Relaxed point defects in Ca2ScSbN4 (P2/c)

Each is one defect in a periodic cell, named by the atoms that it adds and removes. Nearby atoms may have rearranged, and its site needn't be the most stable one. Unless it was free, the lattice is the bulk crystal's, which may come from another functional.

Ca in place of one N atom (Ca25N47Sb12Sc12, charge +4, atomic moments summing to 0.6 μB), loosely relaxed in r2SCAN+rVV10:
96
Lattice="9.7642 0 5.515 7.7485 -6.5427 -5.2072 7.7485 6.5427 -5.2072" pbc="T T T"
Sb 14.992 0.874 -8.95
N 13.296 0.762 -7.761
N 13.238 -2.431 -7.691
N 15.781 -0.803 -7.718
Ca 11.132 -2.496 -6.477
Ca 11.171 0.822 -6.488
Ca 11.151 4.065 -6.465
Sb 14.05 -0.888 -6.407
Ca 16.99 0.823 -6.364
Sc 14.058 2.484 -6.408
Sb 19.91 -0.865 -6.319
N 9.037 -2.494 -5.293
N 9.03 4.161 -5.281
N 14.879 -2.445 -5.152
N 9.032 0.758 -5.225
N 12.339 -0.789 -5.096
N 14.795 0.753 -5.129
N 12.188 -4.192 -5.049
N 18.191 -0.777 -4.989
N 20.667 0.755 -5
N 12.278 2.405 -5.033
N 18.136 2.402 -4.932
Sc 7.293 -2.485 -3.858
Sb 7.332 0.861 -3.904
Sc 7.264 4.028 -3.865
Ca 15.966 -4.086 -3.768
Sc 13.106 -2.483 -3.774
Ca 10.203 -0.834 -3.832
Ca 16 -0.794 -3.765
Sb 13.091 0.847 -3.766
Ca 10.21 2.442 -3.816
Ca 15.999 2.417 -3.756
Sc 13.107 4.022 -3.768
Sc 18.96 -2.458 -3.723
Sb 18.955 0.853 -3.675
Ca 10.23 5.616 -3.715
Ca 10.266 -3.933 -3.635
Ca 21.869 -0.849 -3.618
N 5.703 0.766 -2.664
N 8.107 -4.091 -2.552
N 8.105 -0.797 -2.555
N 8.136 2.42 -2.611
N 13.926 -4.141 -2.517
N 5.499 -2.402 -2.482
N 13.854 -0.77 -2.457
N 13.918 2.389 -2.506
N 11.36 -5.778 -2.447
N 17.061 -2.301 -2.363
N 19.697 -0.775 -2.35
N 11.371 0.757 -2.419
N 19.781 2.413 -2.401
N 17.072 3.991 -2.39
N 11.32 4.108 -2.366
N 13.866 5.769 -2.448
N 11.333 -2.392 -2.345
N 17.226 0.77 -2.342
Ca 3.998 0.746 -1.466
Sc 6.4 2.528 -1.253
Sc 17.7 -3.681 -1.168
Sb 6.426 -0.928 -1.224
Ca 9.257 0.822 -1.163
Sc 12.172 -4.075 -1.1
Ca 9.26 -2.459 -1.11
Ca 14.963 -2.421 -1.112
Sb 12.145 -0.842 -1.103
Ca 15.07 0.828 -1.07
Sc 12.143 2.461 -1.113
Ca 14.991 4.004 -1.095
Ca 9.249 4.057 -1.139
Sb 17.778 5.346 -1.148
Ca 15.059 -5.72 -1.033
Sb 17.991 -0.783 -1.045
Sc 17.995 2.394 -1.033
Ca 1.689 1.045 -0.832
N 7.154 -2.425 0.067
N 4.567 -0.784 0.137
N 7.061 0.753 0.079
N 12.969 -2.417 0.163
N 12.921 0.761 0.247
N 12.964 4.113 0.162
N 10.439 -0.764 0.293
N 16.32 -0.768 0.295
N 10.365 2.395 0.329
N 16.255 5.69 0.271
N 16.226 -4.117 0.367
N 16.235 2.401 0.359
Sb 5.335 0.836 1.445
Sc 11.218 -2.556 1.502
Ca 14.177 -0.864 1.529
Ca 8.24 -0.82 1.483
Ca 14.129 -4.072 1.595
Sb 11.201 0.854 1.558
Ca 14.123 2.491 1.56
N 12 2.376 2.898
N 11.937 -0.691 3.043
N 9.543 0.759 3.052

Ca in place of one N atom (Ca25N47Sb12Sc12, charge -2, atomic moments summing to 0.4 μB), loosely relaxed in r2SCAN+rVV10:
96
Lattice="9.7642 0 5.515 7.7485 -6.5427 -5.2072 7.7485 6.5427 -5.2072" pbc="T T T"
Sb 15.055 0.975 -9.028
N 15.794 -0.846 -7.673
N 13.316 0.797 -7.734
N 13.211 -2.443 -7.6
Ca 11.167 0.842 -6.476
Ca 11.132 -2.443 -6.404
Sb 14.091 -0.861 -6.415
Ca 16.995 0.835 -6.376
Sc 14.095 2.504 -6.415
Ca 11.15 4.035 -6.413
Sb 19.883 -0.847 -6.311
N 9.026 -2.354 -5.208
N 9.025 0.75 -5.199
N 14.909 -2.41 -5.142
N 12.363 -0.747 -5.092
N 14.849 0.779 -5.113
N 9.004 3.885 -5.1
N 12.354 -4.14 -4.995
N 18.177 -0.758 -4.989
N 20.655 0.773 -4.964
N 12.296 2.408 -5.023
N 18.127 2.399 -4.929
Sb 7.268 0.843 -3.875
Ca 10.217 -4.038 -3.821
Sc 7.26 -2.456 -3.845
Sc 13.131 -2.514 -3.78
Ca 10.18 -0.838 -3.815
Ca 16.039 -0.804 -3.756
Sb 13.121 0.86 -3.807
Ca 10.186 2.43 -3.787
Sc 7.176 3.979 -3.777
Sc 13.127 4.07 -3.777
Ca 10.123 5.705 -3.847
Ca 16.02 -4.044 -3.726
Sb 18.944 0.878 -3.663
Ca 16.057 2.487 -3.73
Sc 18.977 -2.482 -3.636
Ca 21.831 -0.865 -3.565
N 5.62 0.773 -2.574
N 8.084 2.37 -2.568
N 13.943 2.401 -2.563
N 13.907 -4.131 -2.479
N 8.137 -4.048 -2.531
N 8.052 -0.765 -2.541
N 13.901 -0.781 -2.512
N 11.398 0.739 -2.484
N 11.371 -5.789 -2.446
N 5.537 -2.405 -2.414
N 11.326 -2.445 -2.441
N 19.761 2.391 -2.382
N 11.326 4.168 -2.44
N 13.873 5.781 -2.403
N 19.836 -3.836 -2.283
N 17.112 -2.29 -2.303
N 19.693 -0.719 -2.339
N 17.212 0.768 -2.333
N 17.105 4.009 -2.252
Sb 6.397 -0.896 -1.17
Sb 12.183 -0.911 -1.243
Ca 3.869 0.804 -1.248
Ca 9.184 0.821 -1.222
Sc 6.378 2.523 -1.179
Sc 12.147 2.527 -1.209
Ca 9.248 4.095 -1.184
Sc 12.149 -4.058 -1.085
Ca 9.265 -2.486 -1.138
Ca 15.014 -2.451 -1.099
Ca 15.083 0.824 -1.109
Ca 14.966 3.966 -1.079
Sc 17.736 -3.761 -1.045
Sb 17.998 -0.799 -1.001
Sc 17.987 2.388 -0.978
Ca 15.058 -5.712 -0.926
Sb 17.685 5.273 -0.707
N 10.437 -0.819 0.037
N 12.986 0.774 -0.012
N 7.201 -2.384 0.108
N 12.978 -2.408 0.079
N 7.115 0.75 0.136
N 10.344 2.484 0.073
N 12.928 4.109 0.135
N 4.649 -0.786 0.172
N 16.29 -0.733 0.307
N 16.086 -3.907 0.436
N 16.173 2.338 0.403
N 15.971 5.409 0.396
Sb 11.196 0.862 1.05
Ca 14.168 -0.844 1.539
Sb 5.399 0.846 1.506
Ca 14.105 -4.017 1.638
Sc 11.302 -2.408 1.641
Ca 8.361 -0.735 1.628
Ca 14.054 2.473 1.605
N 12.341 -1.058 2.827
N 9.146 1.141 3.057
Ca 11.278 0.719 3.617

Ca in place of one Sc atom (Ca25N48Sb12Sc11, charge -1), loosely relaxed in r2SCAN+rVV10:
96
Lattice="9.7642 0 5.515 7.7485 -6.5427 -5.2072 7.7485 6.5427 -5.2072" pbc="T T T"
Sb 15.018 0.866 -9.085
N 15.784 -0.786 -7.761
N 13.237 -2.413 -7.705
N 13.286 0.757 -7.744
Ca 11.168 -2.469 -6.507
Ca 11.143 0.833 -6.482
Ca 11.12 4.071 -6.46
Sb 14.069 -0.859 -6.435
Ca 16.985 0.808 -6.362
Sc 14.063 2.493 -6.436
Sb 19.899 -0.858 -6.335
N 9.141 -2.404 -5.366
N 9.047 4.129 -5.267
N 9 -5.782 -5.222
N 14.891 -2.415 -5.161
N 8.999 0.784 -5.214
N 12.344 -0.77 -5.1
N 14.818 0.761 -5.093
N 12.274 -4.127 -5.041
N 18.186 -0.781 -4.993
N 20.662 0.767 -5.01
N 12.274 2.398 -5.022
N 18.117 2.416 -4.941
Ca 7.27 -2.456 -3.88
Sb 7.265 0.87 -3.877
Sc 7.269 4.056 -3.879
Ca 10.168 -4.067 -3.838
Sc 13.103 -2.496 -3.777
Ca 10.182 -0.832 -3.839
Sb 13.101 0.854 -3.772
Ca 10.181 2.468 -3.823
Sc 13.103 4.049 -3.783
Ca 10.178 5.713 -3.824
Ca 16.025 -4.074 -3.717
Sc 18.948 -2.495 -3.67
Ca 16.025 -0.835 -3.719
Sb 18.947 0.859 -3.672
Ca 16.023 2.471 -3.736
Ca 21.875 -0.828 -3.635
N 8.1 2.434 -2.609
N 8.125 -4.23 -2.548
N 13.934 -4.125 -2.509
N 13.872 -0.771 -2.452
N 8.053 -0.671 -2.501
N 5.53 0.786 -2.547
N 13.932 2.425 -2.516
N 13.867 5.764 -2.464
N 11.383 -5.776 -2.441
N 5.395 -2.407 -2.399
N 11.313 -2.414 -2.39
N 19.72 -0.752 -2.376
N 11.385 0.762 -2.437
N 17.228 0.777 -2.357
N 19.779 2.415 -2.411
N 11.315 4.126 -2.387
N 17.155 -2.415 -2.295
N 17.157 4.127 -2.293
Ca 3.392 0.833 -1.276
Ca 9.219 -2.477 -1.187
Sb 6.305 -0.853 -1.229
Ca 9.238 0.855 -1.156
Sc 6.316 2.493 -1.229
Ca 9.228 4.072 -1.17
Ca 15.062 -5.734 -1.088
Sc 12.151 -4.049 -1.125
Ca 15.085 -2.477 -1.058
Sb 12.152 -0.863 -1.124
Ca 15.061 0.858 -1.087
Sc 12.15 2.497 -1.122
Ca 15.073 4.073 -1.077
Sc 17.987 -4.051 -1.018
Sb 17.999 -0.856 -1.032
Sc 17.985 2.493 -1.021
N 7.143 -2.411 0.042
N 12.988 -2.415 0.143
N 4.589 -0.753 0.126
N 7.069 0.777 0.112
N 12.985 4.132 0.135
N 10.434 -0.772 0.207
N 12.916 0.766 0.196
N 16.179 -4.234 0.306
N 16.254 -0.674 0.25
N 10.371 2.42 0.274
N 16.272 5.754 0.305
N 16.207 2.432 0.364
Sb 5.349 0.862 1.431
Sc 11.199 -2.498 1.534
Ca 8.276 -0.836 1.47
Sb 11.199 0.853 1.536
Ca 14.133 -4.07 1.594
Ca 14.124 -0.833 1.588
Ca 14.121 2.472 1.574
N 9.478 0.757 2.85
N 12.035 2.402 2.781
N 11.966 -0.772 2.851
Sb 10.241 -0.858 4.184

Ca in place of one Sb atom (Ca25N48Sb11Sc12, charge -3), loosely relaxed in r2SCAN+rVV10:
96
Lattice="9.7642 0 5.515 7.7485 -6.5427 -5.2072 7.7485 6.5427 -5.2072" pbc="T T T"
Ca 15.019 0.821 -9.088
N 13.215 -2.437 -7.703
N 15.844 -0.922 -7.658
N 13.153 0.762 -7.605
Ca 11.143 -2.473 -6.486
Sb 14.067 -0.837 -6.47
Sc 14.1 2.463 -6.481
Ca 11.15 4.066 -6.484
Ca 11.126 0.828 -6.44
Ca 16.958 0.836 -6.406
Sb 19.905 -0.857 -6.336
N 9.137 -5.78 -5.364
N 9.069 -2.404 -5.282
N 9.074 4.109 -5.272
N 8.993 0.767 -5.204
N 14.875 -2.442 -5.132
N 12.329 -0.789 -5.062
N 14.828 0.771 -5.091
N 12.273 -4.132 -5.043
N 18.196 -0.757 -4.999
N 20.673 0.768 -5.006
N 12.252 2.427 -5.002
N 18.13 2.398 -4.94
Sc 7.271 -2.546 -3.88
Sb 7.272 0.859 -3.878
Sc 7.272 4.089 -3.881
Ca 10.14 -4.099 -3.846
Sc 13.101 -2.497 -3.788
Ca 10.175 -0.847 -3.818
Ca 16.028 -0.831 -3.752
Sb 13.092 0.856 -3.786
Ca 10.174 2.478 -3.816
Ca 16.028 2.471 -3.751
Sc 13.106 4.044 -3.794
Ca 10.151 5.72 -3.832
Ca 16.029 -4.07 -3.705
Sc 18.952 -2.499 -3.66
Sb 18.953 0.857 -3.672
Ca 21.908 -0.821 -3.625
N 8.036 -0.743 -2.559
N 5.549 0.764 -2.557
N 8.098 2.392 -2.607
N 13.928 -4.142 -2.515
N 8.139 -3.969 -2.492
N 5.472 -2.407 -2.483
N 13.87 -0.749 -2.468
N 13.936 2.401 -2.522
N 13.866 5.788 -2.462
N 11.379 -5.776 -2.448
N 11.323 -2.411 -2.379
N 19.713 -0.767 -2.354
N 11.372 0.766 -2.432
N 19.786 2.411 -2.411
N 11.323 4.129 -2.379
N 17.169 -2.382 -2.326
N 17.224 0.769 -2.349
N 17.179 4.099 -2.326
Ca 3.416 0.827 -1.321
Ca 9.233 -2.437 -1.15
Sb 6.321 -0.864 -1.231
Ca 9.226 0.835 -1.162
Sc 6.319 2.505 -1.228
Sc 12.154 -4.044 -1.127
Ca 15.076 -2.436 -1.1
Sb 12.156 -0.856 -1.128
Ca 15.081 0.834 -1.084
Sc 12.156 2.5 -1.125
Ca 9.231 4.048 -1.145
Ca 15.08 4.046 -1.105
Ca 15.096 -5.705 -1.047
Sc 17.958 -4.079 -0.978
Sb 17.989 -0.863 -1.023
Sc 17.99 2.505 -1.024
N 7.138 -2.381 0.076
N 12.982 -2.409 0.127
N 4.597 -0.77 0.103
N 7.081 0.771 0.102
N 12.984 4.133 0.129
N 16.171 -3.97 0.245
N 10.442 -0.749 0.217
N 12.933 0.766 0.188
N 16.216 5.618 0.2
N 16.276 -0.743 0.31
N 10.374 2.401 0.274
N 16.213 2.39 0.361
Sb 5.35 0.856 1.428
Sc 11.207 -2.498 1.539
Ca 8.285 -0.83 1.499
Sb 11.211 0.857 1.542
Ca 14.169 -4.101 1.596
Ca 14.136 -0.85 1.567
Ca 14.133 2.477 1.567
N 11.983 -0.789 2.811
N 9.476 0.772 2.844
N 12.059 2.43 2.756
Sb 10.243 -0.834 4.216

Sc in place of one N atom (Ca24N47Sb12Sc13, charge +2), loosely relaxed in r2SCAN+rVV10:
96
Lattice="9.7642 0 5.515 7.7485 -6.5427 -5.2072 7.7485 6.5427 -5.2072" pbc="T T T"
Sb 15.09 0.92 -9.019
N 13.35 0.786 -7.769
N 15.797 -0.805 -7.712
N 13.212 -2.45 -7.62
Ca 11.177 0.845 -6.484
Ca 11.124 4.085 -6.469
Ca 11.129 -2.474 -6.443
Sb 14.074 -0.854 -6.416
Ca 16.994 0.846 -6.361
Sc 14.071 2.496 -6.412
Sb 19.897 -0.841 -6.308
N 9.038 -2.392 -5.247
N 9.024 0.738 -5.203
N 14.904 -2.405 -5.147
N 12.35 -0.761 -5.099
N 14.825 0.78 -5.116
N 9.031 3.88 -5.109
N 12.297 -4.125 -4.985
N 18.182 -0.756 -4.979
N 20.677 0.771 -4.992
N 12.277 2.424 -5.041
N 18.135 2.433 -4.912
Sb 7.288 0.841 -3.872
Ca 10.216 -4.013 -3.764
Sc 7.255 -2.457 -3.822
Sc 13.119 -2.484 -3.774
Ca 10.193 -0.837 -3.822
Sb 13.104 0.862 -3.797
Ca 10.198 2.413 -3.786
Sc 7.199 3.961 -3.765
Sc 13.103 4.06 -3.786
Ca 10.164 5.666 -3.796
Ca 16.006 -4.035 -3.749
Sc 18.959 -2.441 -3.691
Ca 16.014 -0.791 -3.747
Sb 18.959 0.877 -3.672
Ca 16.022 2.458 -3.729
Ca 21.841 -0.846 -3.571
N 5.641 0.762 -2.582
N 8.096 2.38 -2.552
N 8.12 -4.058 -2.549
N 13.954 -4.14 -2.481
N 5.49 -2.4 -2.462
N 8.062 -0.782 -2.545
N 13.873 -0.762 -2.475
N 13.917 2.405 -2.537
N 11.373 -5.779 -2.442
N 11.328 -2.42 -2.391
N 11.387 0.742 -2.439
N 19.784 2.436 -2.395
N 11.326 4.154 -2.396
N 13.875 5.782 -2.421
N 17.107 -2.302 -2.317
N 19.697 -0.749 -2.334
N 17.231 0.765 -2.338
N 17.097 3.984 -2.261
Ca 3.918 0.851 -1.294
Sb 6.381 -0.897 -1.189
Sb 12.162 -0.876 -1.185
Ca 9.198 0.822 -1.19
Sc 6.389 2.531 -1.178
Sc 12.153 2.522 -1.185
Ca 9.25 4.089 -1.167
Sc 12.164 -4.061 -1.097
Ca 9.254 -2.463 -1.135
Ca 14.99 -2.426 -1.094
Ca 15.068 0.836 -1.088
Ca 14.96 3.986 -1.071
Ca 15.116 -5.732 -1.014
Sc 17.758 -3.663 -1.018
Sb 17.992 -0.775 -1.01
Sc 17.991 2.362 -0.984
Sb 17.694 5.184 -0.719
N 7.166 -2.399 0.081
N 12.962 -2.399 0.127
N 4.58 -0.784 0.143
N 7.08 0.749 0.128
N 12.944 0.802 0.118
N 10.423 -0.759 0.19
N 10.362 2.461 0.199
N 12.936 4.114 0.165
N 16.289 -0.752 0.308
N 16.17 -4.036 0.359
N 16.188 2.357 0.405
N 16.039 5.528 0.405
Sb 11.195 0.888 1.217
Ca 14.166 -0.826 1.53
Sb 5.38 0.851 1.494
Ca 14.13 -4.062 1.599
Sc 11.236 -2.476 1.561
Ca 8.303 -0.814 1.558
Ca 14.095 2.478 1.592
N 12.147 -0.682 2.739
N 9.508 0.965 2.777
N 12.023 2.44 2.884
Sc 11.209 0.697 3.802

Sc in place of one N atom (Ca24N47Sb12Sc13, charge +4), loosely relaxed in r2SCAN+rVV10:
96
Lattice="9.7642 0 5.515 7.7485 -6.5427 -5.2072 7.7485 6.5427 -5.2072" pbc="T T T"
Sb 15.11 0.921 -9.037
N 13.36 0.772 -7.796
N 13.233 -2.429 -7.672
N 15.805 -0.793 -7.74
Ca 11.147 -2.469 -6.451
Ca 11.186 0.825 -6.494
Sb 14.077 -0.848 -6.431
Ca 16.995 0.838 -6.366
Sc 14.078 2.476 -6.422
Ca 11.157 4.048 -6.449
Sb 19.9 -0.847 -6.319
N 9.035 -2.398 -5.263
N 14.905 -2.415 -5.153
N 9.03 0.769 -5.208
N 9.032 4.077 -5.233
N 12.349 -0.774 -5.105
N 14.817 0.768 -5.124
N 12.285 -4.124 -5.001
N 18.181 -0.772 -4.984
N 20.668 0.763 -4.992
N 12.278 2.408 -5.039
N 18.135 2.413 -4.92
Sb 7.294 0.858 -3.884
Sc 13.116 -2.476 -3.778
Sc 7.253 -2.443 -3.799
Ca 10.195 -0.826 -3.822
Sb 13.095 0.852 -3.79
Ca 10.2 2.449 -3.812
Ca 15.997 2.424 -3.756
Sc 7.231 4.018 -3.817
Sc 13.106 4.041 -3.781
Ca 10.198 5.685 -3.781
Ca 15.989 -4.051 -3.729
Ca 10.223 -3.996 -3.747
Sc 18.944 -2.419 -3.708
Ca 16 -0.796 -3.748
Sb 18.962 0.855 -3.68
Ca 21.872 -0.841 -3.61
N 8.121 -4.064 -2.557
N 5.652 0.774 -2.605
N 8.112 2.418 -2.604
N 13.949 -4.13 -2.482
N 5.491 -2.395 -2.459
N 8.074 -0.775 -2.542
N 13.861 -0.758 -2.463
N 13.911 2.39 -2.519
N 11.378 -5.773 -2.439
N 11.328 -2.411 -2.376
N 11.376 0.754 -2.424
N 19.773 2.415 -2.395
N 17.073 3.979 -2.359
N 11.324 4.135 -2.386
N 13.878 5.778 -2.425
N 17.089 -2.311 -2.318
N 19.698 -0.776 -2.339
N 17.23 0.766 -2.342
Ca 3.993 0.805 -1.273
Sb 6.405 -0.912 -1.188
Sb 12.152 -0.872 -1.167
Ca 9.208 0.835 -1.197
Sc 6.404 2.546 -1.203
Sc 12.15 2.507 -1.171
Ca 9.245 4.089 -1.168
Sc 12.16 -4.069 -1.11
Ca 9.254 -2.468 -1.136
Ca 14.959 -2.405 -1.081
Ca 15.063 0.83 -1.073
Ca 14.953 3.983 -1.092
Ca 15.057 -5.712 -1.001
Sc 17.686 -3.631 -0.982
Sb 17.994 -0.766 -1.013
Sc 17.99 2.339 -1.013
Sb 17.699 5.223 -0.976
N 7.168 -2.42 0.073
N 7.085 0.766 0.116
N 12.944 -2.391 0.159
N 4.614 -0.8 0.161
N 12.927 0.774 0.19
N 12.941 4.112 0.167
N 10.413 -0.76 0.251
N 16.291 -0.747 0.318
N 10.342 2.433 0.272
N 16.16 5.62 0.282
N 16.16 -4.045 0.386
N 16.214 2.39 0.374
Sb 11.182 0.871 1.279
Sc 11.212 -2.555 1.519
Ca 8.248 -0.828 1.511
Sb 5.38 0.851 1.496
Ca 14.125 -4.068 1.609
Ca 14.137 -0.839 1.579
Ca 14.126 2.485 1.583
N 12.017 2.362 2.863
N 11.981 -0.744 3.012
N 9.528 0.811 3.012
Sc 11.297 0.869 3.969

Sc in place of one N atom (Ca24N47Sb12Sc13, charge +6), loosely relaxed in r2SCAN+rVV10:
96
Lattice="9.7642 0 5.515 7.7485 -6.5427 -5.2072 7.7485 6.5427 -5.2072" pbc="T T T"
Sc 16.321 -0.194 -9.251
Sb 14.266 1.311 -9.117
N 13.252 -2.396 -7.668
N 13.046 0.882 -7.66
N 15.832 -0.993 -7.583
Ca 11.149 -2.463 -6.479
Ca 11.154 4.087 -6.501
Ca 17.005 0.799 -6.404
Ca 11.059 0.857 -6.436
Sb 14.083 -0.934 -6.335
Sc 13.916 2.488 -6.308
Sb 19.954 -0.874 -6.245
N 9.041 -2.384 -5.292
N 8.983 0.828 -5.195
N 14.822 0.755 -5.172
N 9.091 4.548 -5.186
N 12.293 -4.146 -5.076
N 14.894 -2.452 -5.11
N 12.339 -0.761 -5.094
N 18.201 -0.767 -4.985
N 20.682 0.786 -5.004
N 18.115 2.404 -4.97
N 12.268 2.455 -5
N 24.209 -0.473 -4.672
Sc 7.267 -2.332 -3.97
Sb 7.287 0.868 -3.88
Ca 10.34 -3.915 -3.813
Sc 13.13 -2.463 -3.779
Ca 10.201 -0.797 -3.831
Sb 13.108 0.831 -3.755
Ca 10.221 2.445 -3.764
Ca 16.039 2.42 -3.762
Sc 7.208 3.928 -3.756
Ca 16.032 -4.064 -3.729
Sc 18.967 -2.469 -3.687
Ca 16.045 -0.818 -3.741
Sb 18.931 0.858 -3.682
Sc 13.261 3.973 -3.716
Ca 10.84 5.48 -3.738
Ca 21.788 -0.828 -3.537
N 8.272 -4.662 -3.209
N 8.074 -0.807 -2.567
N 5.597 0.749 -2.568
N 8.108 2.394 -2.616
N 11.367 -5.765 -2.513
N 13.93 -4.125 -2.53
N 5.552 -2.464 -2.515
N 13.859 -0.736 -2.479
N 13.988 2.392 -2.507
N 11.318 -2.391 -2.387
N 11.396 0.784 -2.43
N 19.691 2.469 -2.382
N 13.875 5.767 -2.447
N 17.166 -2.389 -2.294
N 19.687 -0.737 -2.345
N 17.216 0.789 -2.332
N 11.433 4.04 -2.279
N 17.108 4.107 -2.297
Ca 3.571 0.82 -1.371
Sc 12.143 -4.055 -1.164
Ca 14.987 -2.377 -1.165
Sb 6.377 -0.887 -1.249
Ca 9.248 0.83 -1.163
Sc 6.345 2.455 -1.173
Ca 15.017 -5.682 -1.128
Sc 17.942 -3.868 -1.105
Ca 9.278 -2.423 -1.143
Sb 12.132 -0.831 -1.126
Ca 15.068 0.839 -1.062
Sc 12.195 2.446 -1.08
Sc 17.948 2.42 -1.056
Ca 9.292 4.007 -1.111
Sb 17.998 -0.807 -1.035
Ca 15.058 4.049 -1.049
N 7.184 -2.472 0.015
N 4.711 -0.788 0.033
N 12.927 -2.372 0.099
N 7.131 0.774 0.096
N 15.996 -3.89 0.219
N 10.413 -0.751 0.232
N 12.948 0.767 0.22
N 13.027 4.137 0.203
N 16.292 -0.732 0.3
N 10.403 2.401 0.31
N 16.227 2.465 0.378
Ca 8.253 -0.825 1.45
Sb 5.418 0.892 1.404
Ca 13.851 -3.906 1.533
Sc 11.163 -2.493 1.451
Ca 14.143 -0.834 1.547
Sb 11.239 0.887 1.508
Ca 14.116 2.472 1.596
N 11.995 -0.763 2.814
N 12.003 2.396 2.866
N 9.522 0.754 2.955
Sb 10.252 -0.945 3.901

Sc in place of one N atom (Ca24N47Sb12Sc13, charge -2), loosely relaxed in r2SCAN+rVV10:
96
Lattice="9.7642 0 5.515 7.7485 -6.5427 -5.2072 7.7485 6.5427 -5.2072" pbc="T T T"
Sb 15.049 0.996 -9.04
N 13.286 0.803 -7.699
N 13.195 -2.451 -7.602
N 15.794 -0.878 -7.648
Ca 11.16 0.842 -6.465
Ca 11.124 -2.461 -6.408
Sb 14.086 -0.863 -6.416
Ca 16.989 0.831 -6.377
Sc 14.079 2.505 -6.418
Ca 11.14 4.069 -6.413
Sb 19.892 -0.849 -6.311
N 9.025 -2.33 -5.204
N 9.016 0.761 -5.195
N 14.915 -2.42 -5.128
N 12.362 -0.756 -5.086
N 14.848 0.779 -5.108
N 9.009 3.904 -5.093
N 12.363 -4.136 -4.986
N 18.188 -0.762 -4.977
N 20.662 0.775 -4.96
N 12.287 2.423 -5.023
N 18.131 2.401 -4.928
Sb 7.255 0.85 -3.871
Ca 10.216 -4.048 -3.837
Sc 13.148 -2.518 -3.783
Sc 7.249 -2.444 -3.831
Ca 10.183 -0.83 -3.813
Sb 13.119 0.868 -3.808
Ca 10.184 2.437 -3.788
Sc 7.173 3.985 -3.763
Sc 13.127 4.08 -3.781
Ca 10.111 5.725 -3.845
Ca 16.045 -4.059 -3.701
Ca 16.046 -0.814 -3.749
Sb 18.95 0.875 -3.658
Ca 16.053 2.486 -3.736
Sc 18.967 -2.49 -3.619
Ca 21.845 -0.856 -3.564
N 8.08 2.37 -2.569
N 13.948 2.407 -2.568
N 13.935 -4.138 -2.466
N 8.13 -4.034 -2.531
N 8.045 -0.759 -2.544
N 13.912 -0.781 -2.515
N 11.401 0.742 -2.483
N 5.602 0.771 -2.549
N 11.37 -5.786 -2.444
N 11.331 -2.458 -2.449
N 5.511 -2.394 -2.419
N 19.766 2.406 -2.381
N 11.333 4.175 -2.446
N 13.888 5.786 -2.408
N 17.137 -2.317 -2.296
N 19.704 -0.74 -2.334
N 17.221 0.769 -2.332
N 17.117 4.02 -2.255
Sb 12.195 -0.928 -1.27
Ca 9.258 -2.484 -1.15
Sb 6.382 -0.884 -1.173
Ca 3.811 0.836 -1.22
Ca 9.166 0.824 -1.233
Sc 6.377 2.524 -1.171
Sc 12.159 2.555 -1.228
Ca 9.253 4.097 -1.18
Sc 12.157 -4.063 -1.089
Ca 15.029 -2.44 -1.086
Ca 15.085 0.828 -1.114
Ca 14.977 3.967 -1.078
Sc 17.796 -3.771 -0.977
Sb 17.996 -0.799 -0.998
Sc 17.985 2.402 -0.977
Ca 15.075 -5.716 -0.924
Sb 17.697 5.288 -0.687
N 10.442 -0.821 0.012
N 12.995 0.776 -0.026
N 7.198 -2.381 0.102
N 12.978 -2.406 0.087
N 7.122 0.757 0.144
N 10.344 2.49 0.061
N 4.653 -0.772 0.171
N 12.932 4.098 0.155
N 16.28 -0.721 0.311
N 16.092 -3.895 0.432
N 16.169 2.341 0.403
N 15.978 5.405 0.386
Sb 11.199 0.867 0.963
Ca 14.153 -0.829 1.547
Sb 5.402 0.849 1.51
Ca 14.111 -4.027 1.637
Sc 11.283 -2.43 1.624
Ca 8.353 -0.754 1.613
Ca 14.056 2.461 1.608
N 12.279 -0.989 2.828
N 12.054 2.584 2.96
N 9.234 1.069 3.077
Sc 11.221 0.655 3.437
